Relaxed structures from a DFT study of these cases:
- tricarbonyl(1,3-cyclohexadiene)ruthenium adsorbed on a full inhibitor layer of acetic acid (bound by AcOH → C2H3O2* + ½ H2; 7.6 per nm²) on bare Ru(0001)
- the reaction [C2H3O2]* + Ru(chd)(CO)3 → [C2H3O2]Ru(chd)(CO)2* + CO (Ru(chd)(CO)3 = tricarbonyl(1,3-cyclohexadiene)ruthenium) at a full inhibitor layer of acetic acid (bound by AcOH → C2H3O2* + ½ H2; 7.6 per nm²) on bare Ru(0001)
- the reaction Ru(chd)(CO)3 → Ru(chd)(CO)2* + CO* (Ru(chd)(CO)3 = tricarbonyl(1,3-cyclohexadiene)ruthenium) at a full inhibitor layer of acetic acid (bound by AcOH → C2H3O2* + ½ H2; 7.6 per nm²) on bare Ru(0001)
- the reaction Ru(chd)(CO)3 → C9H7O3Ru* + H* (by C-H scission; Ru(chd)(CO)3 = tricarbonyl(1,3-cyclohexadiene)ruthenium) at a full inhibitor layer of acetic acid (bound by AcOH → C2H3O2* + ½ H2; 7.6 per nm²) on bare Ru(0001)
- tricarbonyl(1,3-cyclohexadiene)ruthenium adsorbed on a full inhibitor layer of acetic acid (bound by AcOH → C2H3O2* + ½ H2; 7.6 per nm²), less one molecule per cell, on bare Ru(0001)
- the reaction Ru(chd)(CO)3 → C9H7O3Ru* + H* (by C-H scission; Ru(chd)(CO)3 = tricarbonyl(1,3-cyclohexadiene)ruthenium) at a full inhibitor layer of acetic acid (bound by AcOH → C2H3O2* + ½ H2; 7.6 per nm²), less one molecule per cell, on bare Ru(0001)
- the reaction [C2H3O2]* + Ru(chd)(CO)3 → [C2H3O2]Ru(chd)(CO)2* + CO (Ru(chd)(CO)3 = tricarbonyl(1,3-cyclohexadiene)ruthenium) at a full inhibitor layer of acetic acid (bound by AcOH → C2H3O2* + ½ H2; 7.6 per nm²), less one molecule per cell, on bare Ru(0001)
- the reaction Ru(chd)(CO)3 → Ru(chd)(CO)2* + CO* (Ru(chd)(CO)3 = tricarbonyl(1,3-cyclohexadiene)ruthenium) at a full inhibitor layer of acetic acid (bound by AcOH → C2H3O2* + ½ H2; 7.6 per nm²), less one molecule per cell, on bare Ru(0001)

They can include metastable forms and reference structures, such as a clean host or a free molecule. Learned potentials proposed many of the starting structures, and made any amorphous part.

A slab (C31H41O25Ru101), relaxed in r2SCAN+rVV10 with the first 50 atoms held:
198
Lattice="13.485 0 0 -6.7425 11.6784 0 0 0 30" pbc="T T F"
Ru 0 1.557 6
Ru 2.697 1.557 6
Ru 5.394 1.557 6
Ru 8.091 1.557 6
Ru 10.788 1.557 6
Ru -1.349 3.893 6
Ru 1.348 3.893 6
Ru 4.045 3.893 6
Ru 6.742 3.893 6
Ru 9.439 3.893 6
Ru -2.697 6.229 6
Ru 0 6.229 6
Ru 2.697 6.229 6
Ru 5.394 6.229 6
Ru 8.091 6.229 6
Ru -4.046 8.564 6
Ru -1.349 8.564 6
Ru 1.348 8.564 6
Ru 4.045 8.564 6
Ru 6.742 8.564 6
Ru -5.394 10.9 6
Ru -2.697 10.9 6
Ru 0 10.9 6
Ru 2.697 10.9 6
Ru 5.394 10.9 6
Ru 1.348 0.779 8.126
Ru 4.045 0.779 8.126
Ru 6.742 0.779 8.126
Ru 9.439 0.779 8.126
Ru 12.136 0.779 8.126
Ru 0 3.114 8.126
Ru 2.697 3.114 8.126
Ru 5.394 3.114 8.126
Ru 8.091 3.114 8.126
Ru 10.788 3.114 8.126
Ru -1.349 5.45 8.126
Ru 1.348 5.45 8.126
Ru 4.045 5.45 8.126
Ru 6.742 5.45 8.126
Ru 9.439 5.45 8.126
Ru -2.697 7.786 8.126
Ru 0 7.786 8.126
Ru 2.697 7.786 8.126
Ru 5.394 7.786 8.126
Ru 8.091 7.786 8.126
Ru -4.046 10.121 8.126
Ru -1.349 10.121 8.126
Ru 1.348 10.121 8.126
Ru 4.045 10.121 8.126
Ru 6.742 10.121 8.126
Ru 0.005 1.562 10.247
Ru -2.703 6.227 10.248
Ru 2.69 6.225 10.247
Ru 5.384 6.223 10.242
Ru -4.041 8.555 10.246
Ru 4.043 8.565 10.239
Ru 6.747 8.562 10.245
Ru -5.394 10.903 10.242
Ru 5.395 10.911 10.239
Ru 2.701 1.554 10.258
Ru 5.399 1.552 10.262
Ru 8.088 1.555 10.259
Ru 10.79 1.561 10.26
Ru -1.348 3.892 10.257
Ru 1.351 3.897 10.255
Ru 4.05 3.889 10.25
Ru 6.747 3.893 10.258
Ru 9.44 3.889 10.267
Ru -0.002 6.23 10.254
Ru 8.092 6.225 10.251
Ru -1.35 8.565 10.258
Ru 1.35 8.566 10.253
Ru -2.697 10.896 10.259
Ru -0.004 10.899 10.263
Ru 2.696 10.903 10.257
Ru 1.35 0.737 12.29
Ru 6.772 0.748 12.305
Ru 4.065 0.785 12.306
Ru 9.483 0.792 12.308
Ru 12.139 0.776 12.288
Ru 0.037 3.109 12.294
Ru 2.677 3.121 12.291
Ru 5.392 3.085 12.298
Ru 8.097 3.125 12.305
Ru 10.819 3.141 12.311
Ru -1.37 5.444 12.284
Ru 4.047 5.449 12.279
Ru 1.339 5.481 12.3
Ru 6.691 5.477 12.3
Ru 9.394 5.452 12.309
Ru -2.704 7.789 12.293
Ru 0.026 7.773 12.291
Ru 2.739 7.807 12.287
Ru 5.426 7.803 12.256
Ru 8.069 7.795 12.285
Ru -4.086 10.121 12.289
Ru -1.377 10.09 12.311
Ru 1.34 10.133 12.301
Ru 4.063 10.1 12.282
Ru 6.729 10.089 12.265
H 6.73 8.561 13.419
O 12.001 0.746 14.338
O 5.31 2.881 14.348
O 8.139 3.316 14.347
O -1.447 5.329 14.332
O 4.156 5.486 14.329
O 0.177 7.637 14.342
O -2.661 7.93 14.341
O 1.317 0.47 14.357
O 6.925 0.551 14.356
O 9.757 0.831 14.365
O 4.183 0.936 14.37
O 0.254 3.066 14.354
O 2.491 3.119 14.354
O 11.009 3.342 14.397
O 9.13 5.337 14.378
O 6.393 5.606 14.388
O 1.302 5.698 14.368
O 3.01 7.95 14.364
O -1.534 9.874 14.366
O 4.135 9.885 14.359
O -4.335 10.195 14.367
O 1.275 10.273 14.369
C 10.887 0.807 14.929
C 4.769 1.902 14.936
C 1.373 3.039 14.932
C -1.919 4.333 14.943
C 8.562 4.349 14.935
C 5.256 5.544 14.936
C 0.787 6.702 14.93
C -2.113 8.902 14.932
C 3.617 8.892 14.94
C -4.941 11.141 14.942
C 0.722 11.252 14.944
C 10.906 0.832 16.427
C 4.842 1.902 16.431
C 1.385 2.915 16.427
C -1.803 4.382 16.438
C 8.405 4.363 16.426
C 5.201 5.56 16.435
C 0.887 6.815 16.423
C 3.784 8.823 16.432
C -2.145 8.909 16.429
C -5.133 11.041 16.428
C 0.684 11.266 16.442
H 5.881 2.02 16.74
H 2.169 2.226 16.731
H 7.444 3.926 16.686
H -0.756 4.529 16.695
H 1.136 7.842 16.683
H 4.803 9.107 16.697
H -5.155 9.996 16.732
H -6.051 11.55 16.716
H 7.903 0.498 16.807
H 4.445 0.977 16.841
H 11.875 1.176 16.784
H 10.107 1.466 16.807
H 0.421 2.566 16.79
H 4.281 2.749 16.826
H 5.504 4.58 16.802
H -2.363 5.243 16.805
H 8.492 5.374 16.82
H 4.184 5.755 16.768
H 1.641 6.135 16.814
H 5.892 6.302 16.835
H 3.557 7.829 16.804
H -2.754 8.088 16.802
H -1.126 8.818 16.806
H -2.538 9.86 16.782
H -0.355 11.273 16.768
H 3.997 11.499 16.799
H 11.318 3.472 16.905
H 9.171 3.73 16.873
H 1.606 3.893 16.861
H -0.082 6.585 16.868
H 3.106 9.537 16.902
H 1.181 10.392 16.855
H -4.294 11.523 16.936
H 3.382 4.299 18.567
O 8.655 1.955 19
O -2.132 11.181 18.977
H 5.672 4.964 19.092
C 5.166 0.374 19.497
C 3.862 3.937 19.469
C 7.661 1.862 19.579
H 2.698 2.17 19.7
C 5.128 4.309 19.763
C 3.131 2.959 20.327
Ru 6.02 1.716 20.526
H 2.268 3.449 20.807
C 5.788 3.939 21.004
H 6.662 4.493 21.318
C 4.024 2.349 21.391
C 6.753 0.656 21.89
C 5.095 3.119 21.923
H 3.539 1.645 22.059
O 0.508 11.586 22.611
H 5.436 3.012 22.944

A slab (C31H41O25Ru101, net moment 0.9 μB), relaxed in r2SCAN+rVV10 with the first 50 atoms held:
198
Lattice="13.485 0 0 -6.7425 11.6784 0 0 0 30" pbc="T T F"
Ru 0 1.557 6
Ru 2.697 1.557 6
Ru 5.394 1.557 6
Ru 8.091 1.557 6
Ru 10.788 1.557 6
Ru -1.349 3.893 6
Ru 1.348 3.893 6
Ru 4.045 3.893 6
Ru 6.742 3.893 6
Ru 9.439 3.893 6
Ru -2.697 6.229 6
Ru 0 6.229 6
Ru 2.697 6.229 6
Ru 5.394 6.229 6
Ru 8.091 6.229 6
Ru -4.046 8.564 6
Ru -1.349 8.564 6
Ru 1.348 8.564 6
Ru 4.045 8.564 6
Ru 6.742 8.564 6
Ru -5.394 10.9 6
Ru -2.697 10.9 6
Ru 0 10.9 6
Ru 2.697 10.9 6
Ru 5.394 10.9 6
Ru 1.348 0.779 8.126
Ru 4.045 0.779 8.126
Ru 6.742 0.779 8.126
Ru 9.439 0.779 8.126
Ru 12.136 0.779 8.126
Ru 0 3.114 8.126
Ru 2.697 3.114 8.126
Ru 5.394 3.114 8.126
Ru 8.091 3.114 8.126
Ru 10.788 3.114 8.126
Ru -1.349 5.45 8.126
Ru 1.348 5.45 8.126
Ru 4.045 5.45 8.126
Ru 6.742 5.45 8.126
Ru 9.439 5.45 8.126
Ru -2.697 7.786 8.126
Ru 0 7.786 8.126
Ru 2.697 7.786 8.126
Ru 5.394 7.786 8.126
Ru 8.091 7.786 8.126
Ru -4.046 10.121 8.126
Ru -1.349 10.121 8.126
Ru 1.348 10.121 8.126
Ru 4.045 10.121 8.126
Ru 6.742 10.121 8.126
Ru 0.004 1.562 10.246
Ru -2.703 6.228 10.248
Ru 2.69 6.225 10.248
Ru 5.384 6.223 10.244
Ru -4.041 8.555 10.246
Ru 4.043 8.565 10.24
Ru 6.747 8.562 10.245
Ru -5.394 10.902 10.241
Ru 5.395 10.911 10.239
Ru 2.701 1.554 10.256
Ru 5.4 1.553 10.261
Ru 8.088 1.555 10.259
Ru 10.79 1.561 10.26
Ru -1.349 3.893 10.257
Ru 1.351 3.898 10.254
Ru 4.051 3.89 10.251
Ru 6.747 3.893 10.259
Ru 9.44 3.889 10.266
Ru -0.002 6.23 10.254
Ru 8.091 6.224 10.251
Ru -1.349 8.565 10.258
Ru 1.351 8.566 10.253
Ru -2.696 10.895 10.258
Ru -0.004 10.898 10.263
Ru 2.696 10.903 10.258
Ru 1.35 0.737 12.286
Ru 6.772 0.749 12.304
Ru 4.064 0.783 12.303
Ru 9.483 0.792 12.307
Ru 12.14 0.776 12.288
Ru 0.036 3.109 12.291
Ru 2.677 3.12 12.289
Ru 5.392 3.083 12.3
Ru 8.098 3.126 12.305
Ru 10.819 3.142 12.31
Ru -1.37 5.445 12.283
Ru 4.048 5.448 12.284
Ru 1.34 5.48 12.301
Ru 6.691 5.476 12.304
Ru 9.396 5.453 12.306
Ru -2.703 7.79 12.295
Ru 0.026 7.774 12.292
Ru 2.739 7.806 12.287
Ru 5.427 7.803 12.257
Ru 8.068 7.795 12.285
Ru -4.086 10.12 12.288
Ru -1.377 10.091 12.311
Ru 1.341 10.133 12.302
Ru 4.063 10.1 12.282
Ru 6.729 10.088 12.264
H 6.728 8.559 13.42
O 12.001 0.746 14.342
O 8.146 3.322 14.348
O -1.445 5.331 14.333
O 4.157 5.477 14.339
O 0.178 7.637 14.347
O -2.663 7.937 14.348
O 1.311 0.47 14.352
O 6.928 0.554 14.359
O 9.757 0.833 14.369
O 4.18 0.924 14.367
O 5.307 2.869 14.351
O 0.253 3.064 14.35
O 2.491 3.113 14.352
O 11.011 3.343 14.4
O 9.136 5.344 14.373
O 6.394 5.597 14.401
O 1.302 5.697 14.371
O 3.013 7.948 14.366
O -1.536 9.881 14.371
O 4.136 9.884 14.363
O -4.345 10.192 14.367
O 1.278 10.275 14.373
C 10.887 0.808 14.93
C 4.771 1.885 14.933
C 1.372 3.034 14.926
C -1.915 4.335 14.944
C 8.571 4.356 14.931
C 5.257 5.531 14.948
C 0.788 6.701 14.931
C -2.122 8.915 14.936
C 3.624 8.888 14.941
C -4.96 11.135 14.937
C 0.732 11.258 14.946
C 10.908 0.83 16.43
C 4.857 1.875 16.428
C 1.381 2.911 16.421
C -1.795 4.384 16.439
C 8.416 4.374 16.421
C 0.892 6.816 16.426
C 3.805 8.808 16.431
C -2.167 8.93 16.435
C -5.178 11.029 16.418
C 0.705 11.279 16.445
C 5.195 5.545 16.45
H 5.897 2.018 16.72
H 2.166 2.226 16.732
H 7.447 3.96 16.68
H -0.747 4.531 16.693
H 1.144 7.843 16.684
H 4.828 9.086 16.687
H -5.167 9.985 16.726
H -6.122 11.503 16.683
H 7.852 0.547 16.805
H 4.48 0.94 16.838
H 11.872 1.189 16.786
H 10.098 1.451 16.809
H 0.416 2.561 16.781
H 4.276 2.706 16.828
H 5.521 4.575 16.826
H -2.354 5.246 16.808
H 8.527 5.382 16.816
H 4.172 5.722 16.773
H 1.646 6.134 16.816
H 3.579 7.812 16.797
H -2.818 8.142 16.805
H -1.155 8.785 16.817
H -2.518 9.903 16.781
H -0.332 11.208 16.775
H 4.017 11.492 16.797
H 11.327 3.474 16.906
H 9.166 3.722 16.868
H 1.594 3.893 16.85
H 5.867 6.304 16.852
H -0.077 6.587 16.872
H 3.134 9.52 16.914
H 1.267 10.445 16.857
H -4.374 11.546 16.945
H 3.435 4.105 18.375
O 7.213 2.62 19.013
O 3.488 0.065 19.277
H 1.418 2.844 19.253
C 3.241 3.972 19.433
H 1.162 4.556 19.48
C 6.209 2.707 19.576
C 3.878 1.004 19.819
C 1.794 3.712 19.805
H 4.869 5.344 20.006
C 4.068 4.697 20.338
Ru 4.621 2.588 20.572
C 1.642 3.478 21.271
H 0.727 3.034 21.642
C 3.883 4.41 21.708
C 5.529 1.781 22.04
C 2.68 3.714 22.118
H 4.526 4.848 22.458
O 6.07 1.304 22.934
H 2.588 3.459 23.167

A slab (C31H41O25Ru101), relaxed in r2SCAN+rVV10 with the first 50 atoms held:
198
Lattice="13.485 0 0 -6.7425 11.6784 0 0 0 30" pbc="T T F"
Ru 0 1.557 6
Ru 2.697 1.557 6
Ru 5.394 1.557 6
Ru 8.091 1.557 6
Ru 10.788 1.557 6
Ru -1.349 3.893 6
Ru 1.348 3.893 6
Ru 4.045 3.893 6
Ru 6.742 3.893 6
Ru 9.439 3.893 6
Ru -2.697 6.229 6
Ru 0 6.229 6
Ru 2.697 6.229 6
Ru 5.394 6.229 6
Ru 8.091 6.229 6
Ru -4.046 8.564 6
Ru -1.349 8.564 6
Ru 1.348 8.564 6
Ru 4.045 8.564 6
Ru 6.742 8.564 6
Ru -5.394 10.9 6
Ru -2.697 10.9 6
Ru 0 10.9 6
Ru 2.697 10.9 6
Ru 5.394 10.9 6
Ru 1.348 0.779 8.126
Ru 4.045 0.779 8.126
Ru 6.742 0.779 8.126
Ru 9.439 0.779 8.126
Ru 12.136 0.779 8.126
Ru 0 3.114 8.126
Ru 2.697 3.114 8.126
Ru 5.394 3.114 8.126
Ru 8.091 3.114 8.126
Ru 10.788 3.114 8.126
Ru -1.349 5.45 8.126
Ru 1.348 5.45 8.126
Ru 4.045 5.45 8.126
Ru 6.742 5.45 8.126
Ru 9.439 5.45 8.126
Ru -2.697 7.786 8.126
Ru 0 7.786 8.126
Ru 2.697 7.786 8.126
Ru 5.394 7.786 8.126
Ru 8.091 7.786 8.126
Ru -4.046 10.121 8.126
Ru -1.349 10.121 8.126
Ru 1.348 10.121 8.126
Ru 4.045 10.121 8.126
Ru 6.742 10.121 8.126
Ru 0.004 1.562 10.247
Ru 2.69 6.225 10.246
Ru 5.392 6.222 10.247
Ru -4.044 8.557 10.247
Ru 4.048 8.565 10.245
Ru 6.748 8.563 10.249
Ru -5.394 10.899 10.245
Ru 5.396 10.907 10.242
Ru 2.703 1.553 10.261
Ru 5.398 1.552 10.262
Ru 8.091 1.558 10.263
Ru 10.79 1.559 10.257
Ru -1.35 3.893 10.255
Ru 1.351 3.897 10.253
Ru 4.053 3.888 10.251
Ru 6.749 3.896 10.261
Ru 9.435 3.895 10.27
Ru -2.709 6.221 10.256
Ru -0.004 6.232 10.254
Ru 8.09 6.223 10.256
Ru -1.347 8.567 10.257
Ru 1.352 8.568 10.254
Ru -2.698 10.898 10.262
Ru -0.002 10.903 10.264
Ru 2.697 10.905 10.261
Ru 5.421 7.797 12.246
Ru 1.35 0.738 12.291
Ru 4.069 0.789 12.314
Ru 6.777 0.757 12.31
Ru 9.483 0.797 12.313
Ru 12.137 0.777 12.286
Ru 0.035 3.109 12.292
Ru 2.674 3.122 12.291
Ru 5.4 3.085 12.3
Ru 8.09 3.11 12.291
Ru 10.802 3.145 12.299
Ru -1.367 5.442 12.286
Ru 4.045 5.447 12.279
Ru 9.378 5.449 12.336
Ru 1.336 5.483 12.298
Ru 6.695 5.481 12.311
Ru -2.69 7.798 12.286
Ru 0.026 7.776 12.293
Ru 2.739 7.806 12.286
Ru 8.074 7.792 12.275
Ru -4.095 10.117 12.29
Ru -1.375 10.097 12.311
Ru 1.341 10.137 12.302
Ru 4.072 10.091 12.289
Ru 6.728 10.096 12.252
O 12.006 0.74 14.335
O 0.241 3.062 14.35
O 2.478 3.119 14.349
O -1.446 5.312 14.337
O 4.136 5.461 14.328
O 0.17 7.635 14.344
O -2.64 7.954 14.322
O 1.322 0.468 14.359
O 6.947 0.573 14.369
O 9.763 0.841 14.386
O 4.189 0.957 14.391
O 5.337 2.889 14.357
O 10.962 3.35 14.355
O 1.291 5.694 14.358
O 9.165 5.698 14.357
O 6.354 5.766 14.362
O 2.99 7.943 14.356
O 4.176 9.842 14.364
O -1.548 9.913 14.371
O -4.417 10.148 14.355
O 1.274 10.28 14.372
C 10.901 0.801 14.94
C 1.361 3.038 14.929
C -1.968 4.331 14.928
C 5.232 5.591 14.931
C 0.769 6.691 14.928
C -2.139 8.941 14.926
C 3.616 8.866 14.944
C -4.989 11.114 14.94
C 4.777 1.92 14.953
C 0.729 11.259 14.95
H 7.375 3.757 15.086
H 9.023 3.219 15.377
C 8.754 5.337 15.517
C 8.26 3.926 15.706
C 10.952 0.806 16.438
C 1.372 2.914 16.422
C -1.944 4.355 16.422
C 5.221 5.555 16.423
C 0.843 6.767 16.423
C 3.746 8.794 16.435
C -2.254 8.947 16.42
C -5.198 11.002 16.42
C 0.681 11.261 16.448
C 4.84 1.953 16.45
O 8.833 6.145 16.468
H 2.175 2.249 16.728
H 0.974 7.803 16.729
H -3.05 8.27 16.727
H 4.759 9.057 16.736
H -5.116 9.966 16.738
H -6.175 11.406 16.683
H 7.904 0.489 16.821
H 11.877 1.273 16.772
H 5.879 2.064 16.763
H 0.42 2.531 16.78
H 4.297 2.826 16.813
H 10.963 3.535 16.838
H 8.014 3.742 16.753
H -0.912 4.287 16.764
H 5.805 4.698 16.756
H -2.361 5.304 16.755
H 4.203 5.476 16.8
H 1.662 6.157 16.798
H -0.098 6.403 16.841
H 5.717 6.44 16.821
H 3.494 7.802 16.799
H -1.303 8.615 16.845
H -2.446 9.96 16.772
H -0.362 11.277 16.764
H 4.208 11.451 16.788
H 4.418 1.048 16.883
H 10.09 1.322 16.856
H 1.561 3.896 16.862
H 3.066 9.518 16.886
H 1.168 10.381 16.858
H -4.438 11.593 16.935
H -2.178 6.633 18.368
C 7.235 7.795 18.385
O 6.502 8.693 18.364
Ru 8.42 6.381 18.66
H 10.516 4.321 18.901
C 7.137 5.087 19.044
C 8.442 1.823 19.137
C -2.9 6.45 19.157
O 6.372 4.32 19.46
C 10.115 5.144 19.484
H -3.327 8.559 19.544
C -3.57 7.527 19.77
O 7.921 1.375 20.029
C 8.816 7.105 20.62
C 9.794 4.817 20.93
H 9.186 3.911 20.97
H 8.177 7.9 20.996
H 10.724 4.587 21.464
C 9.062 5.984 21.61
H 8.102 5.652 22.012
H 9.641 6.364 22.461

A slab (C30H41O24Ru101), relaxed in r2SCAN+rVV10 with the first 50 atoms held:
196
Lattice="13.485 0 0 -6.7425 11.6784 0 0 0 30" pbc="T T F"
Ru 0 1.557 6
Ru 2.697 1.557 6
Ru 5.394 1.557 6
Ru 8.091 1.557 6
Ru 10.788 1.557 6
Ru -1.349 3.893 6
Ru 1.348 3.893 6
Ru 4.045 3.893 6
Ru 6.742 3.893 6
Ru 9.439 3.893 6
Ru -2.697 6.229 6
Ru 0 6.229 6
Ru 2.697 6.229 6
Ru 5.394 6.229 6
Ru 8.091 6.229 6
Ru -4.046 8.564 6
Ru -1.349 8.564 6
Ru 1.348 8.564 6
Ru 4.045 8.564 6
Ru 6.742 8.564 6
Ru -5.394 10.9 6
Ru -2.697 10.9 6
Ru 0 10.9 6
Ru 2.697 10.9 6
Ru 5.394 10.9 6
Ru 1.348 0.779 8.126
Ru 4.045 0.779 8.126
Ru 6.742 0.779 8.126
Ru 9.439 0.779 8.126
Ru 12.136 0.779 8.126
Ru 0 3.114 8.126
Ru 2.697 3.114 8.126
Ru 5.394 3.114 8.126
Ru 8.091 3.114 8.126
Ru 10.788 3.114 8.126
Ru -1.349 5.45 8.126
Ru 1.348 5.45 8.126
Ru 4.045 5.45 8.126
Ru 6.742 5.45 8.126
Ru 9.439 5.45 8.126
Ru -2.697 7.786 8.126
Ru 0 7.786 8.126
Ru 2.697 7.786 8.126
Ru 5.394 7.786 8.126
Ru 8.091 7.786 8.126
Ru -4.046 10.121 8.126
Ru -1.349 10.121 8.126
Ru 1.348 10.121 8.126
Ru 4.045 10.121 8.126
Ru 6.742 10.121 8.126
Ru 0.004 1.562 10.247
Ru 2.69 6.225 10.245
Ru 5.392 6.222 10.247
Ru -4.044 8.557 10.247
Ru 4.049 8.565 10.244
Ru 6.748 8.563 10.248
Ru -5.394 10.899 10.245
Ru 5.396 10.907 10.242
Ru 2.703 1.553 10.261
Ru 5.398 1.552 10.262
Ru 8.091 1.558 10.264
Ru 10.79 1.558 10.257
Ru -1.35 3.892 10.254
Ru 1.351 3.897 10.253
Ru 4.053 3.888 10.25
Ru 6.749 3.896 10.261
Ru 9.434 3.894 10.27
Ru -2.71 6.221 10.254
Ru -0.004 6.232 10.253
Ru 8.089 6.223 10.256
Ru -1.347 8.567 10.257
Ru 1.352 8.569 10.254
Ru -2.698 10.897 10.262
Ru -0.003 10.902 10.264
Ru 2.697 10.905 10.261
Ru 5.421 7.796 12.245
Ru 1.35 0.737 12.292
Ru 4.068 0.788 12.313
Ru 6.777 0.757 12.31
Ru 9.483 0.797 12.314
Ru 12.137 0.777 12.287
Ru 0.035 3.109 12.291
Ru 2.674 3.121 12.291
Ru 5.399 3.084 12.3
Ru 8.09 3.11 12.292
Ru 10.803 3.145 12.298
Ru -1.367 5.442 12.283
Ru 4.045 5.447 12.278
Ru 9.378 5.448 12.335
Ru 1.336 5.482 12.297
Ru 6.695 5.481 12.312
Ru -2.69 7.797 12.284
Ru 0.026 7.776 12.292
Ru 2.74 7.806 12.285
Ru 8.074 7.791 12.274
Ru -4.095 10.117 12.289
Ru -1.376 10.096 12.312
Ru 1.341 10.137 12.302
Ru 4.072 10.092 12.289
Ru 6.728 10.096 12.252
O 12.004 0.74 14.339
O 0.241 3.061 14.349
O 2.479 3.116 14.349
O -1.442 5.316 14.332
O 4.135 5.459 14.325
O 0.172 7.635 14.342
O -2.64 7.949 14.32
O 1.32 0.463 14.361
O 6.948 0.575 14.37
O 9.761 0.843 14.388
O 4.188 0.953 14.389
O 5.334 2.886 14.357
O 10.967 3.353 14.353
O 1.292 5.693 14.358
O 9.168 5.698 14.356
O 6.353 5.762 14.364
O 2.993 7.943 14.356
O 4.176 9.843 14.363
O -1.549 9.908 14.374
O -4.419 10.142 14.354
O 1.275 10.282 14.373
C 10.898 0.803 14.942
C 1.361 3.034 14.928
C -1.961 4.334 14.924
C 5.229 5.586 14.931
C 0.772 6.691 14.927
C -2.139 8.934 14.927
C 3.621 8.865 14.944
C -4.995 11.105 14.94
C 4.778 1.914 14.952
H 7.393 3.739 15.033
C 0.73 11.26 14.952
H 9.034 3.205 15.373
C 8.757 5.32 15.512
C 8.259 3.908 15.679
C 10.951 0.806 16.44
C 4.844 1.941 16.45
C 1.373 2.904 16.421
C -1.932 4.359 16.417
C 5.214 5.54 16.421
C 0.846 6.769 16.422
C 3.764 8.786 16.433
C -2.253 8.933 16.421
C -5.213 10.986 16.418
C 0.672 11.254 16.449
O 8.842 6.113 16.475
H 2.173 2.234 16.723
H 7.978 3.722 16.717
H 5.789 4.675 16.748
H 0.993 7.805 16.724
H -3.031 8.234 16.727
H 4.789 9.014 16.722
H -5.142 9.947 16.731
H -0.374 11.186 16.749
H -6.188 11.399 16.677
H 7.816 0.511 16.839
H 11.848 1.324 16.774
H 5.882 2.066 16.76
H 0.419 2.524 16.778
H 4.291 2.805 16.817
H 10.977 3.537 16.831
H -0.899 4.292 16.756
H -2.351 5.306 16.752
H 4.194 5.465 16.793
H 1.655 6.147 16.799
H -0.101 6.422 16.84
H 5.715 6.417 16.829
H 3.484 7.803 16.8
H -1.294 8.626 16.845
H -2.473 9.939 16.775
H 4.269 11.451 16.787
H 4.435 1.029 16.878
H 10.062 1.269 16.862
H 1.566 3.884 16.865
H 3.117 9.534 16.894
H 1.216 10.408 16.859
H -4.45 11.567 16.943
H -2.177 6.6 18.431
C 7.228 7.711 18.412
O 6.488 8.604 18.385
Ru 8.418 6.299 18.671
H 10.539 4.26 18.864
C 7.15 4.973 19.009
C -2.911 6.378 19.199
O 6.404 4.178 19.402
C 10.116 5.054 19.47
H -3.374 8.464 19.659
C -3.603 7.421 19.845
C 8.779 6.952 20.664
H 9.18 3.751 20.886
C 9.779 4.663 20.897
H 8.123 7.722 21.061
H 10.703 4.419 21.435
C 9.027 5.796 21.613
H 8.067 5.438 21.992
H 9.593 6.149 22.484
